Relaxed structures: F-43m CuI(110) on I-42d CuGaSe2(101)

4 cells of CuI(110) on 3 of CuGaSe2(101), with [1-11] along [1-3-1]; the film is strained by +3.4% and −0.9% in the plane and −1.5% along its normal. The learned potential PET-MAD placed the film on the substrate, for up to three pairs of terminations. DFT then relaxed up to 6 Å on each side of the interface, with the rest of the substrate held and the rest of the film rigid, and the same atoms of each slab alone.

The interface (66 Cu, 30 Ga, 36 I and 60 Se atoms), relaxed in r2SCAN+rVV10:
192
Lattice="8.3915 6.1885 0 -8.3915 6.1885 0 0 0 56" pbc="T T F"
Se -6.977 5.305 6.825
Se -1.382 5.305 6.825
Se 4.212 5.305 6.825
Se 1.314 2.914 7.836
Se -1.483 9.103 7.836
Se 4.111 9.103 7.836
Ga -5.987 7.027 8.013
Ga -0.393 7.027 8.013
Ga 5.201 7.027 8.013
Ga -2.809 4.657 8.61
Ga 2.785 4.657 8.61
Ga -0.012 10.845 8.61
Se -4.11 6.612 9.389
Se 1.484 6.612 9.389
Se 7.079 6.612 9.389
Cu 0.112 2.336 9.829
Cu -2.685 8.524 9.829
Cu 2.91 8.524 9.829
Se -1.396 4.105 10.527
Se 4.198 4.105 10.527
Se 1.401 10.294 10.527
Cu -5.627 5.978 11.142
Cu -0.032 5.978 11.142
Cu 5.562 5.978 11.142
Se 1.394 1.666 11.76
Se -1.404 7.855 11.76
Se 4.191 7.855 11.76
Ga -2.797 3.527 12.402
Ga 2.797 3.527 12.402
Ga 0 9.715 12.402
Se -4.217 5.39 13.025
Se 1.377 5.39 13.025
Se 6.971 5.39 13.025
Ga 0 1.065 13.649
Ga -2.797 7.253 13.649
Ga 2.797 7.253 13.649
Se -1.399 2.938 14.292
Se -4.196 9.126 14.292
Se 1.399 9.126 14.292
Cu -5.594 4.791 14.897
Cu 0 4.791 14.897
Cu 5.594 4.791 14.897
Se -6.971 6.654 15.521
Se -1.377 6.654 15.521
Se 4.217 6.654 15.521
Cu -2.797 2.329 16.144
Cu 2.797 2.329 16.144
Cu 0 8.518 16.144
Se -4.196 4.183 16.749
Se 1.399 4.183 16.749
Se -1.399 10.371 16.749
Ga -2.797 6.055 17.392
Ga 2.797 6.055 17.392
Ga 0 12.244 17.392
Se -1.42 1.73 18.016
Se -4.217 7.919 18.016
Se 1.377 7.919 18.016
Ga 0 3.593 18.639
Ga -2.797 9.782 18.639
Ga 2.797 9.782 18.639
Se -6.993 5.466 19.282
Se -1.399 5.466 19.282
Se 4.196 5.466 19.282
Cu -5.594 7.32 19.887
Cu 0 7.32 19.887
Cu 5.594 7.32 19.887
Se 1.42 2.994 20.511
Se -1.377 9.183 20.511
Se 4.217 9.183 20.511
Cu -2.797 4.858 21.134
Cu 2.797 4.858 21.134
Cu 0 11.046 21.134
Se -4.196 6.711 21.739
Se 1.399 6.711 21.739
Se 6.993 6.711 21.739
Ga 0 2.396 22.382
Ga -2.797 8.584 22.382
Ga 2.797 8.584 22.382
Se -1.42 4.259 23.006
Se 4.174 4.259 23.006
Se 1.377 10.447 23.006
Ga -5.594 6.122 23.63
Ga 0 6.122 23.63
Ga 5.594 6.122 23.63
Se 1.399 1.806 24.273
Se -1.399 7.995 24.273
Se 4.196 7.995 24.273
Cu -2.797 3.66 24.877
Cu 2.797 3.66 24.877
Cu 0 9.848 24.877
Se -4.174 5.523 25.501
Se 1.42 5.523 25.501
Se 7.014 5.523 25.501
Cu 2.845 7.34 26.139
Cu -2.779 7.369 26.13
Cu 0.054 1.165 26.168
Se -1.404 2.997 26.711
Se -4.203 9.207 26.718
Se 1.463 9.225 26.652
Ga 5.545 4.924 27.312
Ga -5.614 4.929 27.355
Ga -0.003 4.863 27.356
Se -1.357 6.79 27.965
Se 4.118 6.743 28.066
Se -6.981 6.819 28.087
Ga -2.792 2.43 28.626
Ga 0.134 8.651 28.574
Ga 2.941 2.452 28.736
Se -1.255 10.612 29.052
Se -4.118 4.398 29.167
Se 1.439 4.317 29.252
Cu -0.306 0.444 29.702
Cu -2.949 6.516 29.656
Cu 2.695 6.349 29.955
Cu -2.69 9.214 30.123
Cu -0.092 3.069 30.431
Se 1.07 7.948 30.634
Cu 2.782 9.495 30.586
Se -1.951 1.782 30.771
Se -4.413 7.94 30.818
I -1.227 5.317 32.308
Cu -3.045 3.387 32.398
I 3.167 5.243 32.419
Cu -3.333 9.611 32.443
Cu 1.051 9.555 32.436
I -1.091 10.995 32.628
Cu 0.921 4.014 32.706
I -5.224 4.865 32.742
I 0.967 2.013 34.361
Cu 7.313 6.543 34.528
Cu -1.131 6.616 34.546
Cu 3.132 6.646 34.607
I 0.997 8.089 34.626
I 5.259 8.121 34.574
I -3.239 8.151 34.596
Cu -5.341 6.671 34.664
Cu -3.208 3.522 36.629
Cu 0.98 3.465 36.56
I -1.106 5.047 36.618
I 3.078 5.035 36.636
Cu 0.985 9.703 36.64
I -5.316 5.05 36.678
Cu -3.188 9.736 36.655
I -1.088 11.253 36.665
I 0.988 1.968 38.718
Cu -5.306 6.614 38.718
Cu -1.11 6.614 38.718
Cu 3.086 6.614 38.718
Cu 7.282 6.614 38.718
I -3.208 8.156 38.718
I 0.988 8.156 38.718
I 5.184 8.156 38.718
Cu -3.208 3.519 40.802
Cu 0.988 3.519 40.802
I -5.306 5.062 40.802
I -1.11 5.062 40.802
I 3.086 5.062 40.802
Cu -3.208 9.708 40.802
Cu 0.988 9.708 40.802
I -1.11 11.25 40.802
I 0.988 1.968 42.886
Cu -5.306 6.614 42.886
Cu -1.11 6.614 42.886
Cu 3.086 6.614 42.886
Cu 7.282 6.614 42.886
I -3.208 8.156 42.886
I 0.988 8.156 42.886
I 5.184 8.156 42.886
I -5.303 4.964 44.883
I -1.107 4.964 44.883
I 3.089 4.964 44.883
I -1.107 11.152 44.883
Cu -3.205 3.45 45.143
Cu 0.991 3.45 45.143
Cu -3.204 9.639 45.143
Cu 0.991 9.639 45.143
I 1.006 1.73 47.023
I -3.19 7.918 47.023
I 1.006 7.918 47.023
I 5.201 7.918 47.023
Cu -5.277 6.292 47.1
Cu -1.082 6.292 47.1
Cu 3.114 6.292 47.1
Cu 7.31 6.292 47.1
Cu -3.224 4.148 47.921
Cu 0.971 4.148 47.921
Cu 5.167 4.148 47.921
Cu 0.971 10.336 47.921
I -5.321 4.862 49.192
I -1.125 4.862 49.192
I 3.07 4.862 49.192
I -1.125 11.051 49.192

The strained slab of F-43m CuI(110) alone (36 Cu and 36 I atoms), relaxed in r2SCAN+rVV10:
72
Lattice="8.3915 6.1885 0 -8.3915 6.1885 0 0 0 30.24" pbc="T T F"
I -5.539 4.86 6.758
I -1.347 4.858 6.757
I 2.852 4.859 6.757
I -1.347 11.048 6.758
Cu 0.727 4.149 8.055
Cu -3.47 4.158 8.069
Cu 4.921 4.157 8.069
Cu 0.726 10.337 8.053
Cu -5.036 6.267 8.812
Cu -0.842 6.265 8.811
Cu 3.354 6.267 8.811
Cu 7.549 6.267 8.811
I 1.126 1.729 8.868
I -3.068 7.918 8.866
I 1.126 7.917 8.868
I 5.322 7.918 8.867
Cu -3.242 3.456 10.744
Cu 0.955 3.454 10.746
Cu -3.241 9.643 10.744
Cu 0.954 9.642 10.746
I -5.321 4.966 11.023
I -1.124 4.966 11.023
I 3.072 4.966 11.023
I -1.124 11.155 11.023
I 0.979 1.976 13.018
Cu -5.315 6.622 13.018
Cu -1.119 6.622 13.018
Cu 3.077 6.622 13.018
Cu 7.273 6.622 13.018
I -3.217 8.165 13.018
I 0.979 8.165 13.018
I 5.175 8.165 13.018
Cu -3.217 3.528 15.103
Cu 0.979 3.528 15.103
I -5.315 5.07 15.103
I -1.119 5.07 15.103
I 3.077 5.07 15.103
Cu -3.217 9.716 15.103
Cu 0.979 9.716 15.103
I -1.119 11.259 15.103
I 0.979 1.976 17.187
Cu -5.315 6.622 17.187
Cu -1.119 6.622 17.187
Cu 3.077 6.622 17.187
Cu 7.273 6.622 17.187
I -3.217 8.165 17.187
I 0.979 8.165 17.187
I 5.175 8.165 17.187
I -5.312 4.972 19.184
I -1.116 4.972 19.184
I 3.08 4.972 19.184
I -1.116 11.161 19.184
Cu -3.213 3.459 19.444
Cu 0.982 3.459 19.444
Cu -3.213 9.647 19.444
Cu 0.982 9.647 19.444
I 0.997 1.738 21.323
I -3.199 7.926 21.323
I 0.997 7.926 21.323
I 5.192 7.926 21.323
Cu -5.286 6.3 21.401
Cu -1.091 6.3 21.401
Cu 3.105 6.3 21.401
Cu 7.301 6.3 21.401
Cu -3.233 4.156 22.222
Cu 0.962 4.156 22.222
Cu 5.158 4.156 22.222
Cu 0.962 10.345 22.222
I -5.33 4.871 23.493
I -1.134 4.871 23.493
I 3.061 4.871 23.493
I -1.134 11.059 23.493

The interface (66 Cu, 30 Ga, 36 I and 60 Se atoms), relaxed in r2SCAN+rVV10:
192
Lattice="8.3915 6.1885 0 -8.3915 6.1885 0 0 0 56" pbc="T T F"
Se -1.78 1.667 6.703
Se -4.577 7.855 6.703
Se 1.018 7.855 6.703
Cu -0.081 0.382 7.393
Cu -2.878 6.571 7.393
Cu 2.717 6.571 7.393
Cu -0.322 2.949 7.989
Cu -3.119 9.137 7.989
Cu 2.475 9.137 7.989
Se -6.889 5.226 8.286
Se -1.294 5.226 8.286
Se 4.3 5.226 8.286
Ga -5.51 7.199 8.794
Ga 0.085 7.199 8.794
Ga 5.679 7.199 8.794
Se 1.42 2.841 9.539
Se -1.377 9.029 9.539
Se 4.217 9.029 9.539
Ga -2.793 4.752 10.136
Ga 2.802 4.752 10.136
Ga 0.004 10.941 10.136
Se -4.199 6.607 10.774
Se 1.395 6.607 10.774
Se 6.989 6.607 10.774
Cu -0.005 2.265 11.378
Cu -2.803 8.454 11.378
Cu 2.792 8.454 11.378
Se -1.377 4.126 12.001
Se 4.217 4.126 12.001
Se 1.42 10.314 12.001
Cu -5.594 5.989 12.625
Cu 0 5.989 12.625
Cu 5.594 5.989 12.625
Se 1.399 1.654 13.23
Se -1.399 7.842 13.23
Se 4.196 7.842 13.23
Ga -2.797 3.527 13.873
Ga 2.797 3.527 13.873
Ga 0 9.715 13.873
Se -4.217 5.39 14.496
Se 1.377 5.39 14.496
Se 6.971 5.39 14.496
Ga 0 1.065 15.12
Ga -2.797 7.253 15.12
Ga 2.797 7.253 15.12
Se -1.399 2.938 15.763
Se -4.196 9.126 15.763
Se 1.399 9.126 15.763
Cu -5.594 4.791 16.368
Cu 0 4.791 16.368
Cu 5.594 4.791 16.368
Se -6.971 6.654 16.992
Se -1.377 6.654 16.992
Se 4.217 6.654 16.992
Cu -2.797 2.329 17.615
Cu 2.797 2.329 17.615
Cu 0 8.518 17.615
Se -4.196 4.183 18.22
Se 1.399 4.183 18.22
Se -1.399 10.371 18.22
Ga -2.797 6.055 18.863
Ga 2.797 6.055 18.863
Ga 0 12.244 18.863
Se -1.42 1.73 19.487
Se -4.217 7.919 19.487
Se 1.377 7.919 19.487
Ga 0 3.593 20.11
Ga -2.797 9.782 20.11
Ga 2.797 9.782 20.11
Se -6.993 5.466 20.754
Se -1.399 5.466 20.754
Se 4.196 5.466 20.754
Cu -5.594 7.32 21.358
Cu 0 7.32 21.358
Cu 5.594 7.32 21.358
Se 1.42 2.994 21.982
Se -1.377 9.183 21.982
Se 4.217 9.183 21.982
Cu -2.797 4.858 22.606
Cu 2.797 4.858 22.606
Cu 0 11.046 22.606
Se -4.196 6.711 23.21
Se 1.399 6.711 23.21
Se 6.993 6.711 23.21
Ga 0 2.396 23.853
Ga -2.797 8.584 23.853
Ga 2.797 8.584 23.853
Se -1.42 4.259 24.477
Se 4.174 4.259 24.477
Se 1.377 10.447 24.477
Ga -5.594 6.122 25.101
Ga 0 6.122 25.101
Ga 5.594 6.122 25.101
Se 1.42 1.823 25.74
Se -1.391 7.99 25.744
Se 4.204 8.001 25.741
Cu -2.747 3.638 26.39
Cu 2.831 3.676 26.383
Cu 0.016 9.838 26.362
Se 7.032 5.532 26.943
Se -4.175 5.494 26.953
Se 1.391 5.509 26.977
Cu 0.071 1.148 27.6
Cu -2.712 7.279 27.614
Cu 2.798 7.357 27.571
Se -4.066 9.206 28.139
Se -1.31 3.041 28.223
Se 1.404 9.219 28.209
Ga -5.637 4.982 28.823
Ga 5.601 4.989 28.825
Ga -0.019 5.01 28.919
Se 4.074 6.733 29.474
Se -7.038 6.789 29.529
Ga -3.155 2.573 29.65
Se -1.53 6.735 29.597
Ga 2.634 2.585 29.755
Ga -0.2 8.693 29.954
Se 1.704 4.596 30.582
Se -1.252 10.748 30.625
Se -4.218 4.417 30.694
I -4.021 7.948 32.381
I 0.811 8.035 32.413
Cu 2.953 9.51 32.406
Cu -2.344 9.825 32.448
Cu 2.191 3.176 32.473
I 0.21 1.581 32.747
I 4.775 7.702 32.899
Cu -1.676 2.742 33.951
I 2.432 4.719 34.624
I -5.867 4.766 34.594
I -1.728 5.138 34.621
Cu 0.522 6.438 34.569
Cu -3.981 6.505 34.574
Cu -8.028 6.189 34.741
I -1.707 10.804 34.734
Cu 4.585 6.106 34.908
Cu -1.707 3.311 36.53
Cu 2.412 3.211 36.733
I 0.453 7.866 36.728
Cu 2.527 9.441 36.697
I 0.335 1.666 36.764
I -3.873 7.878 36.756
I 4.607 7.89 36.804
Cu -1.707 9.278 36.825
I -5.913 4.749 38.818
I -1.717 4.749 38.818
I 2.479 4.749 38.818
Cu -8.011 6.292 38.818
Cu -3.815 6.292 38.818
Cu 0.381 6.292 38.818
Cu 4.576 6.292 38.818
I -1.717 10.938 38.818
I 0.381 1.655 40.902
Cu -1.717 3.197 40.902
Cu 2.479 3.197 40.902
I -3.815 7.843 40.902
I 0.381 7.843 40.902
I 4.576 7.843 40.902
Cu -1.717 9.386 40.902
Cu 2.479 9.386 40.902
I -5.913 4.749 42.986
I -1.717 4.749 42.986
I 2.479 4.749 42.986
Cu -8.011 6.292 42.986
Cu -3.815 6.292 42.986
Cu 0.381 6.292 42.986
Cu 4.576 6.292 42.986
I -1.717 10.938 42.986
I 0.383 1.753 44.983
I -3.812 7.941 44.983
I 0.383 7.941 44.983
I 4.579 7.941 44.983
Cu -1.714 3.266 45.243
Cu 2.482 3.266 45.243
Cu -1.714 9.455 45.243
Cu 2.482 9.455 45.243
I -5.895 4.987 47.122
I -1.7 4.987 47.122
I 2.496 4.987 47.122
I 6.692 4.987 47.122
Cu 0.409 0.425 47.2
Cu -3.787 6.614 47.2
Cu 0.409 6.614 47.2
Cu 4.605 6.614 47.2
Cu -1.734 2.569 48.021
Cu 2.462 2.569 48.021
Cu -1.734 8.758 48.021
Cu 2.462 8.758 48.021
I 0.365 1.854 49.292
I -3.831 8.043 49.292
I 0.365 8.043 49.292
I 4.561 8.043 49.292
